Relaxed structures: amorphous Zn60Si20W20 oxide

A learned potential made each cell by melting and quenching, and DFT then relaxed it at 0 K.

A cell of the glass, with its volume free (O64Si8W8Zn24), relaxed in r2SCAN+rVV10:
104
Lattice="11.0708 0 0 0 11.0708 0 0 0 11.0708" pbc="T T T"
O 0.628 5.663 0.044
Zn 10.972 9.999 0.097
O 3.839 9.264 0.257
Zn 10.902 7.341 0.487
O 1.265 8.682 0.789
Zn 3.818 5.398 0.979
Zn 5.517 7.668 1.043
O 7.161 2.294 1.219
O 1.388 2.279 1.298
Si 6.605 0.763 1.368
Zn 0.931 4.222 1.362
Si 2.733 8.81 1.447
Zn 9.489 0.927 1.628
Zn 6.445 4.094 1.677
O 5.094 0.631 1.782
O 3.366 7.36 1.78
O 10.159 4.211 1.865
O 5.523 5.85 1.873
O 10.927 10.724 1.896
O 7.776 0.058 2.31
O 2.557 4.738 2.298
O 6.181 8.955 2.273
Zn 1.35 0.615 2.499
O 2.711 9.915 2.634
O 9.154 8.531 2.676
O 7.824 4.868 2.979
Zn 11.055 9.022 3.033
Zn 3.206 3.132 3.126
O 5.228 3.255 3.065
Zn 4.072 0.161 3.236
O 9.67 1.969 3.301
W 9.251 3.81 3.335
Zn 2.497 6.462 3.395
W 7.597 8.968 3.403
O 0.728 7.33 3.521
Zn 6.156 6.126 3.642
O 2.547 1.395 3.745
Zn 8.19 0.9 4.22
O 7.596 2.776 4.399
O 4.249 7.116 4.444
O 7.195 7.544 4.41
O 10.225 4.538 4.603
O 10.753 10.281 4.617
O 7.761 10.172 4.738
O 5.337 1.126 4.766
W 5.823 3.129 4.841
Zn 0.226 6.178 4.958
O 3.795 3.456 5.102
O 6.006 4.943 5.163
O 2.095 5.551 5.231
O 4.84 9.792 5.398
Zn 2.299 1.512 5.677
W 4.203 8.139 5.886
Si 4.961 0.266 6.11
Si 2.794 4.351 6.051
O 8.983 0.93 6.226
W 10.39 10.84 6.241
O 1.679 3.222 6.428
O 2.531 8.297 6.442
O 10.266 6.403 6.61
O 3.551 0.585 6.729
O 0.715 0.729 6.669
O 6.087 2.866 6.671
O 8.419 4.402 6.834
Zn 5.675 4.886 7.137
O 5.255 7.476 7.144
O 6.144 0.218 7.196
Zn 8.162 2.486 7.256
O 3.739 4.818 7.312
O 10.47 9.363 7.324
W 8.957 5.886 7.672
Zn 1.215 8.583 7.845
Zn 0.544 3.13 7.896
O 8.224 7.532 7.947
O 9.934 2.351 8.385
O 6.806 5.454 8.536
O 1.358 4.706 8.734
Zn 6.494 8.142 8.682
O 2.376 9.841 8.827
O 7.714 9.976 8.778
O 7.372 1.846 8.998
Zn 9.41 9.028 9.048
W 6.526 0.231 9.073
Zn 3.304 4.389 9.15
O 0.665 7.307 9.077
O 5.177 9.581 9.091
O 9.913 5.382 9.158
O 4.692 0.848 9.411
Si 0.468 5.788 9.493
O 10.5 10.951 9.549
Si 10.436 1.478 9.678
O 0.922 2.062 9.758
W 3.673 10.396 9.86
Si 6.246 5.646 10.074
O 4.624 5.389 10.23
O 6.421 7.238 10.437
Zn 7.984 2.928 10.605
O 3.144 3.212 10.633
O 9.698 8.55 10.839
O 6.765 0.099 10.925
O 2.635 0.509 10.924
Si 2.095 2.058 10.922
O 7.145 4.607 10.932
O 9.595 1.911 11.003

A cell of the glass, with its volume free (O64Si8W8Zn24), relaxed in r2SCAN+rVV10:
104
Lattice="11.0905 0 0 0 11.0905 0 0 0 11.0905" pbc="T T T"
Zn 5.669 7.701 0.022
W 6.88 10.751 0.3
O 0.889 0.173 0.699
O 5.31 0.893 0.743
Si 4.098 4.909 0.709
W 7.705 5.266 0.678
W 0.972 1.961 0.927
O 9.453 4.769 0.865
O 5.079 6.174 0.938
O 2.557 5.279 0.988
O 6.1 9.318 0.978
O 0.495 6.771 1.25
O 7.806 0.772 1.577
O 10.642 2.333 1.925
O 4.664 3.921 1.861
O 2.377 2.23 2.002
Zn 4.649 2.023 2.08
Si 1.617 5.985 2.081
O 7.3 5.428 2.382
O 3.086 9.293 2.49
Zn 10.145 4.098 2.594
O 0.862 4.797 2.932
O 9.771 10.411 2.89
Zn 5.419 5.551 2.995
O 2.479 6.776 3.195
W 8.355 0.342 3.315
Zn 1.929 3.339 3.705
O 5.081 7.37 3.742
O 6.822 10.607 3.705
W 3.571 8.442 3.901
O 4.943 1.846 4.013
O 8.538 2.023 3.95
O 9.426 4.864 4.211
O 0.83 1.862 4.362
O 3.46 4.086 4.412
O 8.152 7.316 4.376
O 10.725 7.335 4.397
Zn 10.235 9.232 4.382
O 6.029 4.335 4.465
Zn 7.788 3.68 4.655
Si 4.791 3.29 4.779
Zn 1.295 6.336 4.777
Si 9.397 6.443 4.785
O 4.323 9.736 4.906
Zn 5.448 0.214 4.962
Zn 6.521 7.75 5.153
O 8.924 10.585 5.227
O 2.38 7.956 5.367
O 0.626 10.279 5.376
O 1.026 4.629 5.746
W 0.953 0.922 5.856
O 2.703 1.095 6.149
Zn 10.312 3.959 6.064
O 6.759 0.55 6.432
O 4.956 3.101 6.386
O 9.563 6.087 6.389
O 8.463 3.626 6.492
O 7.088 9.072 6.535
Si 7.916 10.455 6.504
O 5.595 6.872 6.671
O 10.798 1.932 6.777
Zn 3.747 7.366 6.768
Zn 1.375 9.076 6.849
Zn 5.194 4.993 6.923
O 3.194 5.548 7.111
Si 1.769 4.798 7.228
Zn 3.602 2.224 7.424
O 10.953 8.081 7.505
O 2.992 8.718 7.841
O 2.068 3.34 7.891
O 8.813 10.684 7.87
O 1.166 11.012 7.874
Si 8.033 3.928 8.042
O 0.625 5.533 8.101
Zn 6.538 7.96 8.067
Zn 6.49 1.193 8.22
Zn 9.561 1.392 8.215
W 10.035 6.679 8.193
O 6.542 4.543 8.251
O 8.503 7.704 8.495
O 8.01 2.424 8.723
O 9.132 4.935 8.704
O 4.786 1.895 8.886
Zn 9.299 9.4 9.297
O 5.088 8.365 9.378
Si 3.465 8.712 9.395
Zn 5.639 3.479 9.639
W 1.087 0.018 9.687
O 10.795 1.169 9.695
O 6.324 10.967 9.681
Zn 2.352 3.489 9.775
O 3.005 10.246 9.885
O 10.573 6.835 9.953
O 0.203 9.519 9.953
Zn 4.173 0.686 10.302
O 2.259 1.529 10.275
O 4.015 4.286 10.301
O 2.735 7.673 10.355
O 0.797 3.535 10.938
Zn 11.033 5.262 10.938
O 7.475 6.782 10.875
Zn 0.945 7.934 10.871
O 8.459 10.049 10.873
O 6.867 3.867 11.064

A cell of the glass, with its volume free (O64Si8W8Zn24), relaxed in r2SCAN+rVV10:
104
Lattice="10.9786 0 0 0 10.9786 0 0 0 10.9786" pbc="T T T"
O 7.74 7.366 0.218
O 2.478 7.112 0.409
Zn 3.226 10.646 0.389
O 10.668 5.884 0.497
O 6.76 9.95 0.476
O 1.506 0.614 0.737
O 9.763 0.658 0.752
O 0.291 9.212 0.874
O 6.907 2.252 1.013
Si 1.559 2.23 1.067
O 5.088 7.771 1.22
Zn 0.432 7.289 1.4
Zn 5.924 0.475 1.507
O 3.066 2.671 1.47
O 8.312 4.527 1.458
W 7.274 8.45 1.523
Zn 10.323 4.388 1.688
Si 6.995 3.659 1.847
O 5.583 4.464 1.811
W 3.444 7.606 1.886
O 3.031 9.479 1.881
O 0.359 2.694 2.072
O 8.822 9.065 2.136
Zn 10.193 1.201 2.603
Zn 3.791 4.013 2.553
O 3.495 5.902 2.635
Zn 1.262 9.716 2.67
O 7.069 7.199 2.895
O 1.541 7.716 2.923
O 6.133 9.794 2.893
O 5.048 1.52 3.012
Zn 5.591 5.976 3.072
O 7.157 3.313 3.436
O 10.815 5.346 3.542
O 10.926 10.665 3.643
O 8.467 0.914 3.678
O 4.245 8.013 3.768
Zn 9.072 9.918 3.888
Si 5.154 9.34 4.092
O 2.167 1.368 4.166
Si 8.116 2.352 4.317
O 9.581 3.105 4.326
W 3.946 1.361 4.399
O 3.805 3.497 4.441
Zn 1.373 6.456 4.378
O 4.03 10.483 4.411
Si 10.048 4.615 4.758
Zn 7.726 7.036 4.783
O 5.972 6.02 4.984
Zn 0.761 0.446 5.193
O 8.614 8.652 5.188
O 8.798 5.406 5.454
O 2.946 5.854 5.48
O 5.823 8.917 5.51
O 7.336 2.56 5.738
Zn 6.478 4.341 5.741
Zn 4.494 7.183 5.659
Si 3.436 4.352 5.796
O 0.161 4.384 5.948
O 0.62 7.419 5.913
O 4.651 1.512 6.033
Zn 7.432 9.627 6.295
O 0.482 1.706 6.642
O 1.133 10.039 6.582
O 2.42 3.407 6.678
O 8.134 0.328 6.77
O 4.706 4.291 6.79
Si 0.81 3.261 6.893
O 3.696 8.598 7.157
Zn 8.842 5.211 7.433
W 0.574 8.437 7.354
O 6.873 5.225 7.553
W 7.788 1.865 7.665
O 9.04 3.099 7.662
O 9.878 8.544 7.676
Zn 4.187 2.282 7.754
Zn 1.227 0.457 8.038
O 3.34 0.428 8.134
O 6.205 2.647 8.105
W 4.259 9.828 8.296
O 6.067 9.917 8.276
O 0.506 3.699 8.422
O 1.346 7.216 8.63
W 5.554 4.781 8.751
O 4.597 6.293 8.919
O 9.309 5.942 9.028
O 0.928 9.857 9.24
O 7.956 1.082 9.329
O 4.185 3.527 9.306
O 10.972 1.221 9.415
Zn 0.067 6.161 9.614
Zn 3.053 7.197 9.556
Si 0.055 2.834 9.731
Zn 7.43 10.212 9.711
O 3.727 9.147 9.85
O 9.309 9.709 9.948
O 6.592 4.723 10.162
O 9.731 3.364 10.486
W 10.747 10.445 10.629
O 1.372 3.06 10.659
Zn 8.457 5.542 10.703
O 4.707 0.691 10.899
Zn 4.32 2.511 10.899
Zn 8.498 1.99 10.97

A cell of the glass, with its volume free (O64Si8W8Zn24), relaxed in r2SCAN+rVV10:
104
Lattice="11.0198 0 0 0 11.0198 0 0 0 11.0198" pbc="T T T"
O 8.489 7.49 0.064
O 2.102 9.099 0.32
O 5.703 2.102 0.369
O 7.751 4.526 0.525
O 7.465 9.858 0.598
Zn 9.681 4.546 0.764
Si 10.076 1.564 1.063
W 3.312 10.088 1.145
O 0.517 0.866 1.302
O 0.012 8.034 1.389
O 3.013 3.221 1.629
O 5.344 4.346 1.578
O 1.08 5.438 1.617
O 4.04 0.771 1.711
Zn 4.835 7.075 1.687
O 8.997 0.608 1.779
W 4.619 2.54 1.874
O 10.172 3.004 1.875
Si 6.836 4.901 1.857
O 6.651 6.512 1.922
O 4.516 9.032 1.949
Zn 8.386 7.388 2.03
Si 7.95 10.432 2.057
O 9.654 5.906 2.197
Si 0.116 6.625 2.197
Zn 1.367 3.716 2.551
O 2.166 10.469 2.625
Si 1.007 0.579 2.861
O 8.65 9.122 2.866
O 6.724 11.012 2.876
O 3.478 6.715 2.975
O 7.483 4.293 3.181
Zn 10.801 8.976 3.209
O 1.331 2.007 3.534
Zn 9.15 3.358 3.548
O 5.267 2.585 3.553
Zn 5.245 9.863 3.566
O 0.43 7.109 3.738
O 10.901 10.792 3.705
O 6.337 8.303 4.118
O 1.965 4.622 4.312
W 3.162 5.953 4.554
Zn 6.595 1.093 4.666
O 8.398 1.978 4.673
Zn 6.248 4.056 4.704
O 4.912 0.042 4.879
O 8.962 7.22 4.895
O 10.375 4.019 4.971
Zn 9.717 0.649 5.09
O 4.686 5.203 5.051
Zn 10.513 5.949 5.075
W 7.826 8.569 5.058
Zn 1.005 2.911 5.304
O 8.468 10.208 5.279
O 2.611 7.099 5.797
O 0.351 1.133 6.081
O 7.39 4.449 6.139
Zn 8.932 3.274 6.301
O 0.383 9.423 6.34
O 2.668 2.786 6.402
Zn 4.71 0.094 6.722
O 6.24 1.38 6.683
O 7.179 8.419 6.761
O 10.998 6.45 6.992
O 2.749 0.071 7.203
Zn 1.456 7.817 7.249
W 0.984 10.851 7.244
O 8.84 1.566 7.476
Zn 6.465 4.938 7.692
O 10.346 3.956 7.752
Si 7.259 1.671 7.896
O 4.967 9.513 7.921
O 4.108 4.636 8.001
O 5.583 6.882 8.025
Si 6.136 8.401 8.01
W 3.244 3.041 8.056
W 10.306 5.633 8.501
O 7.021 3.15 8.551
O 8.583 6.025 8.603
O 3.044 7.264 8.597
O 0.175 0.623 8.69
O 4.34 1.786 8.691
O 1.39 9.293 8.655
Zn 3.294 9.381 8.97
O 7.149 0.565 9.121
Zn 10.889 2.595 9.144
O 1.806 3.102 9.088
Zn 9.225 0.381 9.212
O 7.05 8.666 9.321
W 4.22 6.218 9.485
O 0.296 6.765 9.617
O 5.9 5.204 9.756
O 9.556 9.601 9.937
Zn 5.481 0.649 10.036
O 10.657 4.465 10.141
Zn 6.572 3.414 10.343
Zn 7.414 6.202 10.261
Zn 0.34 8.694 10.349
O 3.134 5.136 10.412
O 9.699 1.824 10.547
Si 8.167 8.949 10.454
O 4.052 10.495 10.482
Zn 1.312 5.359 10.712
O 4.673 7.367 10.786

A cell of the glass, with its volume free (O64Si8W8Zn24), relaxed in r2SCAN+rVV10:
104
Lattice="11.1088 0 0 0 11.1088 0 0 0 11.1088" pbc="T T T"
Zn 6.977 9.049 0.157
O 2.432 9.082 0.222
O 1.031 3.281 0.379
O 10.851 8.839 0.512
O 8.204 7.634 0.679
W 4.693 0.922 0.858
Zn 9.936 10.589 0.853
Zn 1.096 1.433 1.03
Si 1.188 8.553 1.126
O 1.353 6.943 1.214
O 4.398 2.564 1.378
O 2.993 4.846 1.399
O 5.221 8.325 1.544
O 5.574 5.546 1.849
O 2.696 0.51 1.873
O 10.617 0.958 2.134
O 5.414 11 2.12
Si 2.179 5.98 2.201
Si 8.621 8.03 2.223
O 8.571 9.662 2.269
Zn 4.404 4.023 2.592
O 1.339 9.32 2.564
W 5.552 7.045 2.743
O 9.923 7.341 2.804
O 3.349 6.867 2.93
Zn 10.264 5.564 3.072
O 7.311 7.409 3.066
Si 2.198 10.61 3.069
O 7.567 1.744 3.225
O 1.066 5.302 3.187
O 8.943 4.262 3.403
Zn 8.033 10.944 3.576
Si 10.876 1.065 3.735
O 5.989 3.977 3.862
O 3.43 9.99 3.935
O 1.231 0.379 4.039
Zn 5.048 11.032 4.04
O 3.327 3.3 4.107
W 7.626 3.284 4.129
Zn 1.483 3.749 4.241
O 11.026 2.603 4.296
Zn 3.416 8.123 4.432
O 9.699 0.284 4.535
O 6.498 9.801 4.518
O 5.144 7.069 4.59
O 5.057 1.458 5.175
Si 3.991 2.663 5.453
O 7.505 5.167 5.638
Zn 5.538 5.495 5.637
O 7.882 2.623 5.794
O 2.271 7.884 5.884
O 1.07 4.559 6.05
O 8.149 8.145 6.125
Zn 10.69 3.114 6.213
O 7.625 0.014 6.341
O 2.719 2.051 6.303
W 6.926 9.412 6.294
Zn 9.716 0.018 6.444
O 4.744 3.781 6.354
O 10.695 9.269 6.546
O 1.982 10.574 6.457
Zn 6.46 1.598 6.66
O 0.136 1.354 6.815
Si 1.706 1 6.98
W 1.313 8.925 6.961
O 5.341 8.965 7.039
O 9.558 4.321 7.077
W 7.921 4.945 7.423
Zn 9.577 7.697 7.439
O 3.093 5.729 7.455
O 0.399 6.936 7.492
O 6.004 5.98 7.561
W 1.393 5.391 7.655
O 5.427 1.176 8.245
Zn 4.675 4.727 8.179
O 7.431 9.605 8.31
O 9.5 0.102 8.391
O 7.156 3.633 8.425
O 0.686 3.716 8.36
O 8.484 6.344 8.374
O 1.975 0.981 8.578
Zn 5.481 7.497 8.649
O 1.823 9.028 8.648
Zn 3.632 1.804 9.03
Zn 5.687 10.571 8.962
O 9.71 8.633 9.136
Zn 10.766 1.272 9.207
Si 8.794 9.975 9.16
Zn 6.168 2.563 9.606
O 4.314 3.505 9.605
O 1.592 5.415 9.632
O 9.969 2.924 9.842
O 4.384 6.526 9.97
O 5.498 9.031 10.012
Zn 1.909 10.486 10.049
W 0.121 4.147 10.22
O 3.683 0.378 10.5
Zn 3.434 5.016 10.646
O 0.356 0.325 10.733
Zn 9.822 7.423 10.668
O 8.368 10.365 10.676
O 10.272 5.53 10.828
O 6.177 1.242 10.977
Zn 3.996 8.103 10.951

A cell of the glass, with its volume free (O64Si8W8Zn24), relaxed in r2SCAN+rVV10:
104
Lattice="10.9548 0 0 0 10.9548 0 0 0 10.9548" pbc="T T T"
O 5.257 5.565 0.134
O 7.555 7.6 0.226
Zn 4.453 9.96 0.229
O 6.319 10.755 0.154
O 2.915 0.235 0.271
O 10.473 2.476 0.265
Zn 9.323 0.945 0.429
O 4.941 2.223 0.414
O 9.561 10.148 0.815
W 3.903 6.418 0.915
O 4.77 8.038 0.909
O 7.663 1.93 1.137
Zn 3.254 1.856 1.343
O 7.522 5.177 1.395
O 10.842 6.843 1.47
O 1.791 3.151 1.552
Si 0.191 2.871 1.678
Zn 9.326 5.675 1.933
O 2.418 7.77 1.931
Zn 6.566 8.124 1.888
O 4.689 10.316 2.194
O 3.632 5.383 2.339
O 10.434 4.149 2.36
Zn 9.101 9.828 2.567
O 10.898 1.608 2.707
W 0.962 7.503 2.893
Zn 2.266 4.308 3.073
O 3.478 1.443 3.225
O 5.815 6.813 3.236
O 10.749 8.869 3.171
Zn 6.867 5.152 3.302
O 7.633 8.856 3.307
O 8.859 0.365 3.838
O 0.987 5.935 3.764
W 4.509 10.926 3.838
O 8.714 5.794 3.861
Si 10.128 1.296 4.116
O 6.189 3.647 4.26
Zn 10.222 4.521 4.322
O 6.001 0.789 4.384
O 5.08 9.147 4.492
Si 5.331 7.546 4.616
O 1.714 3.49 4.658
Zn 8.27 7.466 4.697
O 1.681 8.334 4.719
Zn 2.08 1.624 4.786
Zn 7.483 10.259 4.779
O 9.768 2.674 4.911
O 0.286 0.435 5.002
O 3.895 6.898 5.061
Zn 0.015 9.399 5.111
O 3.13 10.861 5.143
O 9.14 8.941 5.589
O 6.453 7.196 5.764
Si 2.689 7.678 5.841
W 5.863 2.961 5.883
Zn 1.788 4.787 5.987
O 4.304 2.15 6.125
O 10.63 5.109 6.221
O 6.825 10.415 6.628
O 7.245 2.061 6.665
Zn 9.225 2.628 6.735
O 1.916 6.56 6.696
Zn 3.51 0.504 6.921
O 5.685 4.403 6.875
O 3.349 8.797 6.866
O 1.634 1.608 7.03
Zn 0.199 0.364 7.064
O 9.277 0.709 7.338
Zn 5.775 6.263 7.355
Zn 9.209 8.764 7.466
O 0.231 9.386 7.49
O 2.411 4.034 7.743
O 8.598 4.126 7.834
O 9.148 6.875 7.759
W 9.979 5.326 7.879
W 7.551 0.321 8.003
Si 1.502 2.78 8.173
O 10.852 3.159 8.221
O 4.144 6.829 8.344
Si 3.69 8.413 8.433
Zn 2.518 5.778 8.566
O 3.252 10.906 8.637
O 6.069 1.008 8.82
O 8.027 9.631 8.862
O 0.477 5.657 8.98
O 6.79 6.37 9.04
Si 0.777 9.192 9.03
O 2.218 8.436 9.19
O 4.873 9.099 9.302
O 8.302 1.473 9.63
O 1.997 2.138 9.588
O 0.839 10.718 9.614
Zn 9.457 3.095 9.68
Zn 6.522 8.282 9.655
Si 2.296 0.543 9.77
O 10.695 8.258 9.841
O 6.796 3.666 10.048
O 9.076 5.159 10.125
W 7.252 5.309 10.496
Zn 0.548 6.634 10.629
O 2.534 6.164 10.705
Zn 9.027 8.746 10.696
W 6.494 1.559 10.805
